Relaxed structures: amorphous Hf54Ta25La14Si7 oxide

A learned potential made each cell by melting and quenching, and DFT then relaxed it at 0 K.

A cell of the glass, with its volume free (Hf18La4O66Si2Ta8), relaxed in r2SCAN+rVV10:
98
Lattice="10.822 0 0 0 10.822 0 0 0 10.822" pbc="T T T"
Hf 1.961 1.296 0.135
O 8.418 8.68 0.103
Hf 1.74 8.051 0.19
O 3.575 5.085 0.27
O 6.132 0.006 0.382
O 5.968 8.158 0.421
Hf 10.059 9.853 0.464
O 1.501 3.264 0.555
Si 5.082 5.015 0.833
O 8.3 5.952 0.941
Ta 1.774 5.025 1.143
Ta 5.64 1.726 1.231
O 0.198 0.996 1.26
O 3.662 1.317 1.456
Ta 9.303 1.954 1.471
O 3.726 9.418 1.461
O 5.327 3.627 1.587
O 8.682 10.816 1.611
O 2.489 6.969 1.713
Hf 7.186 9.334 1.675
O 0.403 8.756 1.763
O 0.053 5.895 1.888
O 7.339 2.087 2.006
O 9.515 3.772 1.999
Si 9.321 5.381 2.018
O 5.264 6.008 2.098
Hf 4.152 7.643 2.571
O 2.546 4.651 2.846
O 8.643 8.333 2.837
O 6.047 10.801 2.838
Hf 3.983 10.813 2.993
O 6.106 8.233 3.084
O 5.091 2.017 3.55
O 9.343 1.764 3.639
O 8.762 5.715 3.554
Hf 10.592 8.013 3.557
Hf 7.31 1.341 4.043
La 5.466 4.502 3.965
O 3.441 9.082 3.952
O 2.73 0.974 4.172
Hf 7.465 7.377 4.321
O 4.065 6.731 4.446
O 0.484 3.762 4.544
O 0.989 6.754 4.514
O 7.413 3.287 4.65
O 10.761 9.698 4.6
Hf 1.966 5.055 4.752
La 0.448 1.196 4.863
Hf 9.314 3.927 5.004
O 8.086 10.57 5.191
O 3.695 3.811 5.278
O 9.136 7.813 5.294
Hf 4.102 1.864 5.414
O 6.753 5.912 5.482
O 6.063 1.15 5.627
Ta 4.193 8.363 5.645
O 6.09 8.552 5.741
O 4.159 10.345 6.144
Ta 9.373 9.498 6.2
O 9.703 2.485 6.379
O 9.232 5.246 6.457
O 2.307 1.785 6.623
O 1.669 4.849 6.878
Hf 6.422 10.393 6.864
O 3.45 7.428 7.002
O 10.408 0.173 7.082
O 10.661 8.489 7.328
Hf 7.385 5.476 7.418
O 4.74 1.828 7.526
O 8.036 9.345 7.499
O 5.655 4.328 7.652
O 2.147 9.668 7.843
Ta 1.682 3.19 7.877
Hf 3.358 0.366 8.027
O 7.378 1.143 8.028
La 10.785 6.223 8.175
O 7.932 3.556 8.288
Hf 9.351 1.969 8.389
O 6.305 6.895 8.418
O 5.175 9.985 8.422
Ta 6.209 2.664 8.457
Ta 0.447 9.879 8.568
O 10.806 3.482 8.659
La 4.078 5.94 8.749
O 1.532 1.319 8.933
O 3.056 3.653 8.927
O 8.691 6.191 8.889
O 9.89 0.13 9.513
O 0.02 8.336 9.777
O 3.423 8.042 9.929
O 3.602 0.381 10.006
O 5.747 2.42 10.244
Hf 7.427 6.945 10.244
O 1.361 6.134 10.291
Hf 4.748 9.522 10.335
O 6.003 5.387 10.411
O 8.98 2.266 10.508
O 1.32 10.123 10.536

A cell of the glass, with its volume free (Hf17La5O68Si2Ta9), relaxed in r2SCAN+rVV10:
101
Lattice="10.9091 0 0 0 10.9091 0 0 0 10.9091" pbc="T T T"
O 6.408 7.738 0.219
O 3.486 5.47 0.436
O 7.935 4.059 0.498
O 10.452 5.43 0.63
O 6.448 1.075 0.839
La 5.188 9.904 0.821
Hf 7.83 6.066 1.106
Hf 8.368 0.617 1.223
O 1.332 9.694 1.233
O 2.27 1.84 1.364
O 5.81 5.751 1.354
Hf 3.428 3.77 1.523
O 9.13 7.633 1.466
O 10.536 2.687 1.725
O 5.222 3.017 1.701
O 1.573 6.627 1.721
O 7.415 9.835 1.752
Si 1.072 2.386 2.366
Hf 10.639 6.526 2.372
O 9.8 10.679 2.513
O 9.005 5.226 2.742
O 1.828 3.708 2.926
O 8.319 1.946 3.004
O 7.135 7.26 2.999
Ta 0.724 9.984 2.958
Hf 8.465 8.826 3.131
O 4.078 4.98 3.187
O 4.976 10.536 3.185
O 10.619 8.431 3.267
O 0.795 1.11 3.378
O 6.736 4.432 3.511
Ta 5.7 6.002 3.45
O 4.373 7.716 3.47
La 5.998 1.803 3.819
O 2.219 9.626 4.142
Ta 9.689 1.029 4.247
Ta 8.574 4.031 4.219
O 0.171 6.14 4.288
Ta 4.07 9.361 4.255
O 8.017 10.598 4.282
O 10.167 2.929 4.55
La 2.358 5.554 4.636
O 3.955 1.507 4.9
O 10.707 10.434 5.004
O 8.72 8.323 5.233
O 5.882 6.334 5.333
O 7.388 3.066 5.446
O 9.091 5.117 5.605
O 2.186 3.612 5.797
Hf 10.042 6.932 5.919
O 9.067 1.187 6.023
O 4.672 9.331 6
O 6.542 0.712 6.323
Hf 8.215 10.172 6.285
O 0.666 8.216 6.396
O 1.44 1.12 6.494
Ta 3.145 2.045 6.451
O 3.431 6.926 6.466
O 0.71 5.766 6.846
Hf 5.354 7.543 6.792
La 0.158 3.504 6.911
Hf 0.882 10.152 6.979
O 4.456 3.509 7.173
O 6.847 8.977 7.248
Hf 7.68 2.354 7.348
O 3.874 0.803 7.743
O 9.063 6.768 7.736
Hf 1.887 7.13 7.721
O 9.893 10.017 7.674
O 7.842 4.285 8.029
Hf 5.707 0.172 8.088
O 9.581 2.21 8.148
O 2.393 9.119 8.064
O 7.945 0.294 8.291
O 2.252 2.839 8.438
Si 8.779 5.442 8.671
O 5.406 7.029 8.701
O 6.192 2.06 8.861
Ta 3.855 3.994 8.851
O 2.797 5.584 8.882
O 10.175 4.661 9.089
O 0.835 10.786 9.091
Ta 9.774 0.584 9.199
La 7.885 8.561 9.428
O 5.964 9.915 9.639
O 1.075 7.476 9.656
O 5.438 4.688 9.806
O 8.132 6.211 9.976
Hf 2.056 9.298 10.127
Hf 2.122 1.681 10.17
O 0.091 1.805 10.229
O 3.951 2.757 10.394
O 8.568 1.891 10.52
O 3.209 10.876 10.472
Ta 4.973 6.589 10.553
O 9.217 10.317 10.603
O 3.679 8.056 10.683
Hf 6.349 2.873 10.815
Hf 1.471 5.811 10.808
Hf 9.981 3.506 10.878
O 1.533 3.807 10.861

A cell of the glass, with its volume free (Hf18La4O68Si3Ta8), relaxed in r2SCAN+rVV10:
101
Lattice="10.9397 0 0 0 10.9397 0 0 0 10.9397" pbc="T T T"
O 1.34 7.089 0.03
O 3.775 1.974 0.315
O 4.213 9.719 0.329
O 8.76 0.719 0.541
O 6.036 0.979 0.682
Hf 1.882 1.905 0.813
O 9.106 4.951 0.754
Ta 1.544 5.288 0.835
O 0.581 3.646 0.887
O 6.97 8.924 0.892
Hf 9.451 2.777 1.071
O 10.219 9.084 1.318
O 10.914 1.096 1.394
Hf 5.424 2.897 1.387
O 2.279 10.923 1.692
Hf 7.312 10.88 1.659
O 7.52 2.904 1.802
O 3.086 5.183 1.756
O 8.173 6.87 2.064
Ta 0.501 10.275 2.067
O 4.676 7.574 2.208
O 0.52 6.162 2.296
Hf 3.721 9.424 2.256
O 1.671 8.57 2.542
O 2.266 2.624 2.687
O 5.398 4.373 2.746
Ta 6.775 7.95 2.694
Hf 9.487 5.588 2.79
O 5.737 9.791 2.788
O 9.747 3.533 2.922
O 4.765 1.681 3.129
Hf 4.25 5.836 3.38
O 7.582 0.871 3.459
Si 1.092 7.336 3.617
O 8.009 8.895 3.796
Hf 7.974 2.893 3.86
O 0.018 10.479 3.862
O 6.196 6.653 3.988
O 2.363 6.469 4.121
O 10.336 7.015 4.105
O 3.525 10.162 4.116
Ta 3.345 2.325 4.171
O 8.307 5.001 4.334
O 3.628 4.158 4.702
O 0.967 8.478 4.938
Hf 9.773 8.997 4.904
La 5.816 10.744 4.923
O 2.042 1.339 5.167
O 9.324 2.239 5.263
O 6.631 3.352 5.325
Hf 1.946 10.222 5.353
Hf 6.739 5.43 5.646
O 4.535 6.265 5.716
O 4.561 1.674 5.803
O 8.788 10.402 6.023
O 1.353 4.189 6.21
O 6.012 8.805 6.288
Ta 3.057 4.958 6.48
La 10.492 5.925 6.567
O 9.817 8.138 6.627
O 6.819 0.949 6.719
Ta 8.714 1.253 6.675
O 3.166 9.308 6.671
O 8.01 6.301 6.758
Ta 5.667 2.61 7.079
Hf 4.535 7.844 7.102
O 1.048 10.742 7.1
O 1.914 6.409 7.279
O 3.595 3.391 7.386
O 5.934 4.53 7.436
La 1.431 2.224 7.653
O 7.913 2.839 7.713
La 7.871 8.629 7.847
O 10.01 1.179 8.028
O 10.163 4.236 8.087
O 3.95 5.859 8.129
Hf 2.065 9.807 8.527
O 5.964 7.373 8.578
O 5.522 1.908 8.776
Si 8.835 3.664 8.766
O 0.944 8.025 8.766
O 3.139 0.457 8.898
O 3.542 8.407 8.949
Ta 2.445 6.692 9.232
O 5.987 9.902 9.348
O 7.852 4.835 9.413
Hf 5.576 5.357 9.384
O 9.398 9.72 9.408
O 0.933 1.789 9.913
O 2.008 4.926 9.886
Hf 4.812 0.499 10.002
Hf 10.177 0.583 9.97
O 9.232 2.687 10.01
O 9.195 7.013 9.981
Hf 10.628 8.381 10.341
O 0.832 10.15 10.305
O 4.137 6.589 10.42
Hf 5.441 8.277 10.452
O 5.449 3.96 10.697
Si 8.239 5.896 10.654
O 6.721 6.464 10.847

A cell of the glass, with its volume free (Hf18La6O69Si2Ta8), relaxed in r2SCAN+rVV10:
103
Lattice="11.0752 0 0 0 11.0752 0 0 0 11.0752" pbc="T T T"
O 3.461 5.43 0.015
O 2.04 0.86 0.064
O 9.149 8.399 0.071
O 1.482 9.261 0.106
O 0.251 7.118 0.303
O 9.293 5.041 0.418
La 6.979 9.161 0.523
O 6.55 6.566 0.613
Hf 5.672 1.924 0.832
Ta 10.747 8.99 0.843
O 6.955 0.332 1.008
O 9.827 2.239 0.961
O 3.609 8.524 1.061
O 4.38 0.248 1.308
Hf 0.817 1.609 1.322
O 4.507 3.425 1.372
O 1.466 3.614 1.404
O 10.661 10.925 1.405
Ta 3.097 4.586 1.758
Hf 8.664 0.789 1.941
O 2.112 6.374 1.899
La 10.646 5.651 2.159
O 7.177 2.498 2.253
O 4.592 5.932 2.539
Ta 6.553 6.527 2.454
O 8.458 9.905 2.517
O 10.707 8.298 2.59
O 8.404 6.97 2.837
O 5.965 8.291 2.822
O 2.027 1.17 2.904
Hf 3.482 7.633 2.979
Hf 3.832 0.235 3.219
O 9.347 4.248 3.636
O 6.742 4.946 3.562
O 2.911 4.278 3.734
O 4.42 2.06 3.808
O 3.757 9.444 3.782
O 8.696 1.396 3.889
Ta 7.75 3.314 3.878
Hf 9.094 8.635 3.877
O 1.921 7.644 4.204
O 0.498 2.779 4.351
O 5.63 10.972 4.431
Hf 2.399 2.527 4.583
O 0.243 5.656 4.566
O 4.641 7.226 4.802
Hf 5.453 9.02 5.001
La 4.784 4.988 5.22
Si 0.821 7.043 5.156
O 7.473 8.092 5.167
O 3.033 0.592 5.345
O 6.357 3.202 5.315
O 10.559 7.987 5.32
O 9.417 10.192 5.311
Hf 10.526 4.025 5.525
Hf 5.314 1.496 5.641
O 8.672 3.089 5.701
Hf 9.028 1.035 5.958
O 3.73 2.945 6.247
O 7.123 1.001 6.516
O 3.896 9.318 6.563
O 1.048 10.062 6.649
O 10.662 2.049 6.73
O 6.738 5.746 6.68
O 1.373 6.838 6.675
O 1.132 4.131 6.827
O 6.255 9.131 6.983
Hf 10.335 9.291 6.954
Ta 2.706 10.756 7.035
O 9.517 5.045 7.061
Ta 7.333 7.491 7.056
Hf 7.82 4.051 7.427
O 4.665 0.782 7.492
O 3.917 5.705 7.465
O 9.06 7.799 7.662
O 9.265 10.936 7.708
Ta 2.127 5.478 7.826
O 2.237 1.387 7.942
O 5.624 3.412 8.139
Ta 3.958 2.475 8.362
Hf 0.57 2.575 8.357
O 8.486 2.499 8.511
Hf 4.732 8.84 8.478
O 6.401 7.509 8.789
La 6.861 0.854 8.896
O 2.566 3.724 8.877
O 3.038 10.082 8.882
O 10.699 9.475 9.053
O 7.875 4.969 9.251
O 1.377 6.306 9.311
Si 9.918 10.893 9.257
O 10.857 1.108 9.492
O 10.68 3.917 9.478
La 9.928 6.338 9.564
O 3.799 7.511 9.564
La 5.474 5.525 9.746
O 4.575 1.727 10.011
O 5.369 9.995 9.982
O 8.621 10.903 10.218
Hf 8.948 3.369 10.469
O 7.002 2.683 10.658
Hf 3.237 10.355 10.924
Hf 2.33 7.18 11.012

A cell of the glass, with its volume free (Hf18La4O68Si3Ta8), relaxed in r2SCAN+rVV10:
101
Lattice="11.1488 0 0 0 11.1488 0 0 0 11.1488" pbc="T T T"
O 1.396 4.43 0.033
O 4.446 5.38 0.015
Hf 5.158 3.324 0.208
Hf 4.015 8.222 0.282
Si 8.069 5.675 0.512
Hf 6.914 9.043 0.507
O 10.07 10.94 0.504
O 4.032 1.521 0.551
O 2.1 9.048 0.768
O 4.959 9.956 0.84
O 9.039 2.562 0.859
O 6.705 4.839 0.89
O 6.317 2.099 1.297
O 5.707 7.598 1.277
Si 0.68 8.457 1.383
O 7.357 10.916 1.431
La 10.933 4.558 1.839
Hf 5.22 0.495 1.895
O 3.475 6.934 1.865
O 8.848 5.726 1.968
O 4.442 3.824 2.062
Hf 5.157 5.727 2.062
O 0.755 7.018 2.095
Hf 9.249 10.293 2.085
O 8.04 8.64 2.264
Hf 7.887 2.073 2.444
O 11.125 9.432 2.525
O 0.318 2.506 2.923
O 1.668 4.778 3.105
O 9.286 0.778 3.204
O 6.725 6.313 3.245
O 3.961 0.8 3.446
Hf 2.278 6.564 3.379
O 6.551 1.097 3.636
O 2.436 8.89 3.632
O 8.432 3.549 3.651
La 2.87 2.968 3.811
Ta 8.321 5.449 4.034
O 4.196 5.489 4.002
Hf 6.886 8.331 3.953
O 5.302 9.687 4.026
O 10.185 5.876 4.118
Ta 10.626 1.655 4.363
O 0.868 0.386 4.462
Ta 0.983 9.629 4.587
O 7.939 9.776 4.933
Hf 5.255 0.606 5.042
O 8.248 7.251 4.992
O 5.371 7.43 5.236
O 2.527 7.115 5.312
O 10.816 8.441 5.253
Hf 3.845 8.87 5.342
O 6.489 4.988 5.395
Si 5.072 5.816 5.355
O 10.73 3.032 5.535
O 4.304 2.191 5.749
O 9.585 0.635 5.814
O 2.229 3.843 5.924
Ta 10.042 6.792 6.005
O 2.06 9.745 6.038
O 8.9 5.106 6.066
O 4.608 10.402 6.436
Ta 8.306 10.647 6.528
O 6.887 0.823 6.641
O 4.235 5.448 6.707
O 0.431 5.934 6.677
Hf 3.593 3.384 7.236
Hf 2.373 6.641 7.209
Hf 7.31 4.7 7.322
O 3.835 8.116 7.372
La 0.231 3.574 7.535
O 5.789 3.328 7.618
O 9.316 7.358 7.65
O 6.872 9.34 7.681
O 9.449 10.048 7.902
O 2.161 2.183 8.055
O 1.155 7.954 8.205
O 8.723 3.599 8.261
O 6.887 6.26 8.334
Hf 4.889 9.549 8.327
O 2.27 4.968 8.39
Hf 6.397 1.633 8.477
O 4.908 0.443 8.914
Hf 7.827 7.946 8.861
O 8.118 1.015 9.333
O 0.679 10.543 9.501
O 10.416 1.953 9.615
O 3.796 3.389 9.744
O 3.21 9.601 9.689
Hf 9.761 10.985 9.707
Ta 1.392 8.819 9.797
La 2.664 0.984 9.891
O 5.677 8.498 9.932
Ta 8.799 2.882 10.117
O 6.774 2.95 10.055
Ta 2.8 5.083 10.246
O 2.674 7.053 10.184
O 8.301 9.503 10.222
O 9.059 4.772 10.688
O 7.879 7.109 10.905
O 11.112 8.28 11.05

A cell of the glass, with its volume free (Hf18La5O70Si2Ta9), relaxed in r2SCAN+rVV10:
104
Lattice="11.0586 0 0 0 11.0586 0 0 0 11.0586" pbc="T T T"
O 3.957 1.193 0.172
O 8.614 7.408 0.17
Ta 9.416 5.462 0.375
O 5.724 6.965 0.416
Si 9.561 8.748 0.391
O 10.794 3.912 0.527
La 6.737 0.875 0.76
Ta 5.768 5.041 0.759
O 0.227 0.408 0.873
Ta 10.31 2.014 0.923
O 5.178 3.159 1.128
O 5.631 9.78 1.134
O 7.62 5.122 1.269
Hf 6.927 8.196 1.326
O 8.519 9.716 1.275
O 10.752 8.598 1.472
O 1.758 5.954 1.631
O 1.963 3 1.716
O 3.354 8.383 1.796
O 8.951 1.189 2.046
Hf 3.523 1.835 2.053
Hf 1.489 9.448 2.066
O 10.122 5.586 2.204
O 4.598 5.631 2.261
O 2.763 10.961 2.493
O 5.243 0.645 2.664
Hf 0.806 4.414 2.661
O 10.563 2.759 2.783
O 8.38 7.598 2.772
Hf 4.521 9.825 2.829
Ta 3.079 6.508 2.948
O 5.862 8.288 3.237
Hf 9.433 9.285 3.256
O 7.092 1.925 3.532
O 0.241 9.942 3.637
O 1.888 8.04 3.655
Ta 8.891 2.272 3.791
O 2.402 4.936 3.829
O 3.979 2.454 4.027
Hf 9.261 6.098 3.972
O 8.5 4.066 4.313
O 10.973 4.937 4.451
O 8.298 10.157 4.543
Hf 5.515 1.332 4.635
O 7.391 6.224 4.739
O 4.056 6.69 4.69
O 10.095 7.824 4.663
O 4.683 10.368 4.804
Hf 5.831 7.366 5.046
Hf 0.791 8.547 5.331
O 9.322 1.555 5.396
La 3.847 4.291 5.733
O 6.116 3.06 5.757
O 2.219 10.126 5.86
O 1.483 6.673 5.968
Hf 7.507 4.607 6.086
O 6.731 0.523 6.226
O 1.165 1.53 6.17
O 10.706 10.352 6.241
Hf 0.32 5.019 6.42
Hf 8.639 10.874 6.386
O 5.817 5.645 6.549
O 9.358 5.591 6.461
O 5.697 8.707 6.494
Si 1.075 0.001 6.552
Ta 4.292 10.166 6.743
O 4.337 1.029 6.821
O 1.866 3.828 6.801
O 0.545 8.365 7.483
O 8.28 9.23 7.562
Hf 6.239 1.93 7.669
O 3.47 5.868 7.718
O 3.201 8.905 7.744
O 10.547 3.362 7.775
O 7.694 3.512 7.804
Ta 2.161 7.263 7.935
Hf 1.246 2.356 8.031
O 8.464 1.159 8.116
O 4.871 3.478 8.116
O 1.351 0.156 8.218
O 0.666 5.862 8.285
O 7.306 6.797 8.371
La 9.69 7.196 8.447
O 5.323 10.223 8.413
Ta 6.636 8.644 8.478
Hf 5.385 5.614 8.613
Ta 9.133 2.774 8.961
O 5.048 7.564 8.987
O 2.48 2.899 9.481
O 6.089 1.69 9.657
O 10.892 1.73 9.723
O 9.05 4.589 9.757
O 2.322 7.341 9.795
Hf 0.496 10.747 10.028
Hf 4.441 2.876 10.11
O 6.341 4.503 10.06
O 10.072 9.405 10.054
O 6.996 9.118 10.219
La 1.712 5.127 10.419
La 4.004 9.002 10.433
O 4.061 4.953 10.491
O 10.723 6.5 10.612
O 8.728 2.179 10.834
O 1.847 9.781 11.008
